Relaxed structures: GaAs/AlAs on GaAs0.25P0.75(110)

Each layer is strained to the substrate's lattice, and an alloy is one quasirandom cell.

Bulk GaAs, strained in its (110) plane (GaAs), relaxed in r2SCAN+rVV10:
{"group": "Imm2", "cell": {"a": 3.881, "b": 4.067, "c": 5.489}, "sites": [["As", "2b", 0, 0.5, 0.2463], ["Ga", "2a", 0, 0, 0.0037]]}

Bulk AlAs, strained in its (110) plane (AlAs), relaxed in r2SCAN+rVV10:
{"group": "Imm2", "cell": {"a": 3.881, "b": 4.092, "c": 5.489}, "sites": [["Al", "2a", 0, 0, 0.0045], ["As", "2b", 0, 0.5, 0.2455]]}

A superlattice of the two layers (8 Al, 16 As and 8 Ga atoms), relaxed in r2SCAN:
32
Lattice="3.8813 0 0 0 5.489 0 0 0 32.6367" pbc="T T T"
Ga 0 0.022 1.015
As 1.941 4.094 1.012
As 0 1.355 3.048
Ga 1.941 2.768 3.05
Ga 0 0.022 5.083
As 1.941 4.098 5.084
As 0 1.354 7.117
Ga 1.941 2.766 7.118
Ga 0 0.021 9.151
As 1.941 4.098 9.152
As 0 1.354 11.185
Ga 1.941 2.766 11.186
Ga 0 0.023 13.218
As 1.941 4.099 13.22
As 0 1.349 15.256
Ga 1.941 2.766 15.253
Al 0 0.021 17.296
As 1.941 4.094 17.296
As 0 1.345 19.341
Al 1.941 2.766 19.339
Al 0 0.023 21.386
As 1.941 4.091 21.384
As 0 1.347 23.43
Al 1.941 2.768 23.43
Al 0 0.023 25.475
As 1.941 4.091 25.475
As 0 1.346 27.52
Al 1.941 2.767 27.519
Al 0 0.022 29.566
As 1.941 4.09 29.564
As 0 1.35 31.608
Al 1.941 2.766 31.609
